Relaxed crystal structures

Ta4Ni12C (Cmmm), no spin, relaxed in r2SCAN:
{"group": "Cmmm", "cell": {"a": 7.475, "b": 7.316, "c": 7.37}, "sites": [["C", "2a", 0, 0, 0], ["Ta", "4g", 0.2739, 0, 0], ["Ni", "4i", 0, 0.2537, 0], ["Ni", "4k", 0, 0, 0.2603], ["Ni", "4l", 0, 0.5, 0.2582], ["Ni", "8m", 0.25, 0.25, 0.2562], ["Ta", "4j", 0, 0.2509, 0.5], ["Ni", "4h", 0.2477, 0, 0.5]]}

Ni16Si8C (P-1), no spin, relaxed in r2SCAN:
{"group": "P-1", "cell": {"a": 6.216, "b": 6.197, "c": 7.14, "alpha": 90.56, "beta": 89.62, "gamma": 74.06}, "sites": [["C", "1b", 0, 0, 0.5], ["Ni", "2i", 0.29, 0.538, 0.0596], ["Ni", "2i", 0.7843, 0.0391, 0.0561], ["Ni", "2i", 0.0371, 0.2991, 0.4406], ["Ni", "2i", 0.5342, 0.7826, 0.444], ["Ni", "2i", 0.8447, 0.1187, 0.7271], ["Ni", "2i", 0.3529, 0.6045, 0.7103], ["Ni", "2i", 0.1081, 0.3549, 0.7979], ["Ni", "2i", 0.6105, 0.8476, 0.7974], ["Si", "2i", 0.0152, 0.2706, 0.1117], ["Si", "2i", 0.5207, 0.7697, 0.116], ["Si", "2i", 0.747, 0.012, 0.3653], ["Si", "2i", 0.2763, 0.5184, 0.3838]]}

Ni6Ge2Si (P-62m), relaxed in r2SCAN:
{"group": "P-62m", "cell": {"a": 6.165, "c": 3.156}, "sites": [["Ni", "3f", 0.2586, 0, 0], ["Ni", "3g", 0.6154, 0, 0.5], ["Ge", "2c", "1/3", "2/3", 0], ["Si", "1b", 0, 0, 0.5]]}

Ni4GeSi (Pnma), relaxed in r2SCAN:
{"group": "Pnma", "cell": {"a": 6.097, "b": 3.189, "c": 14.136}, "sites": [["Ni", "4c", 0.0085, 0.25, 0.0662], ["Ni", "4c", 0.0598, 0.25, 0.7927], ["Ni", "4c", 0.1338, 0.25, 0.5517], ["Ni", "4c", 0.1193, 0.25, 0.3434], ["Ge", "4c", 0.2509, 0.25, 0.1885], ["Si", "4c", 0.2528, 0.25, 0.9412]]}

Ni18Ge7Si2 (P-6m2), relaxed in r2SCAN:
{"group": "P-6m2", "cell": {"a": 10.757, "c": 3.136}, "sites": [["Ni", "3j", 0.9089, 0.0911, 0], ["Ni", "3j", 0.2472, 0.7528, 0], ["Ni", "3j", 0.5803, 0.4197, 0], ["Ni", "3k", 0.1306, 0.8694, 0.5], ["Ni", "3k", 0.461, 0.539, 0.5], ["Ni", "3k", 0.7938, 0.2062, 0.5], ["Ge", "6l", 0.0006, 0.3355, 0], ["Ge", "1b", 0, 0, 0.5], ["Si", "1d", "1/3", "2/3", 0.5], ["Si", "1f", "2/3", "1/3", 0.5]]}

Ni18Ge7Si2 (R3m), relaxed in r2SCAN:
{"group": "R3m", "cell": {"a": 10.839, "c": 9.24}, "sites": [["Ge", "3a", 0, 0, 0], ["Si", "3a", 0, 0, 0.3359], ["Si", "3a", 0, 0, 0.6657], ["Ni", "9b", 0.1286, 0.8714, 0.0012], ["Ni", "9b", 0.1269, 0.8731, 0.3347], ["Ni", "9b", 0.1277, 0.8723, 0.666], ["Ni", "9b", 0.9108, 0.0892, 0.1729], ["Ni", "9b", 0.9118, 0.0882, 0.5013], ["Ni", "9b", 0.9105, 0.0895, 0.8274], ["Ge", "18c", 0.0002, 0.3333, 0.1673]]}

Ni18Ge7Si2 (P-6m2), relaxed in r2SCAN:
{"group": "P-6m2", "cell": {"a": 11.863, "c": 5.014}, "sites": [["Si", "1a", 0, 0, 0], ["Ge", "1c", "1/3", "2/3", 0], ["Ge", "1e", "2/3", "1/3", 0], ["Ge", "6l", 0.0008, 0.3332, 0], ["Ni", "3j", 0.1093, 0.8907, 0], ["Ni", "3j", 0.4444, 0.5556, 0], ["Ni", "3j", 0.7778, 0.2222, 0], ["Ge", "3k", 0.1115, 0.8885, 0.5], ["Si", "3k", 0.4432, 0.5568, 0.5], ["Ge", "3k", 0.7787, 0.2213, 0.5], ["Ni", "1b", 0, 0, 0.5], ["Ni", "1d", "1/3", "2/3", 0.5], ["Ni", "1f", "2/3", "1/3", 0.5], ["Ni", "6m", 0.0032, 0.3382, 0.5], ["Ni", "6n", 0.224, 0.776, 0.2525], ["Ni", "6n", 0.554, 0.446, 0.2514], ["Ni", "6n", 0.89, 0.11, 0.2494]]}
